Relaxed structures: Pm-3m YMg(110) on F-43m ZnS(110)

1 cell of YMg(110) on 1 of ZnS(110), with [001] along [1-10]; the film is strained by −0.1% and −0.1% in the plane and +0.2% along its normal. The learned potential PET-MAD placed the film on the substrate, for up to three pairs of terminations. DFT then relaxed up to 6 Å on each side of the interface, with the rest of the substrate held and the rest of the film rigid, and the same atoms of each slab alone.

The interface (5 Mg, 10 S, 5 Y and 10 Zn atoms), relaxed in r2SCAN+rVV10:
30
Lattice="3.7975 0 0 0 5.3705 0 0 0 43.2" pbc="T T F"
S 3.796 4.121 6.62
Zn 1.896 3.067 7.185
Zn 0.002 5.366 8.56
S 1.9 1.343 8.661
S 0.001 4.047 10.518
Zn 1.9 2.696 10.568
Zn 0 0 12.438
S 1.899 1.343 12.438
Zn 1.899 2.685 14.337
S 0 4.028 14.337
Zn 0 0 16.236
S 1.899 1.343 16.236
Zn 1.899 2.685 18.134
S 0 4.028 18.134
Zn 0 0.006 20.027
S 1.899 1.337 20.031
Zn 1.899 2.679 21.92
S 0.001 4.023 21.912
S 1.9 1.418 23.903
Zn 0.001 4.967 24.036
Y 0.001 2.386 25.716
Mg 1.9 5.038 26.056
Mg 1.9 2.412 28.458
Y 0.001 5.103 28.649
Y 0.001 2.41 31.242
Mg 1.9 5.095 31.242
Mg 1.9 2.41 33.872
Y 3.795 5.094 33.96
Y 0 2.399 36.471
Mg 1.898 5.086 36.63

The strained slab of Pm-3m YMg(110) alone (5 Mg and 5 Y atoms), relaxed in r2SCAN+rVV10:
10
Lattice="3.7975 0 0 0 5.3705 0 0 0 24" pbc="T T F"
Mg 1.903 5.074 6.518
Y 0.005 2.389 6.775
Y 0.004 5.077 9.223
Mg 1.903 2.392 9.379
Y 0.005 2.393 12.002
Mg 1.904 5.079 12.002
Mg 1.903 2.393 14.632
Y 0 5.077 14.72
Y 0.004 2.383 17.231
Mg 1.902 5.069 17.39
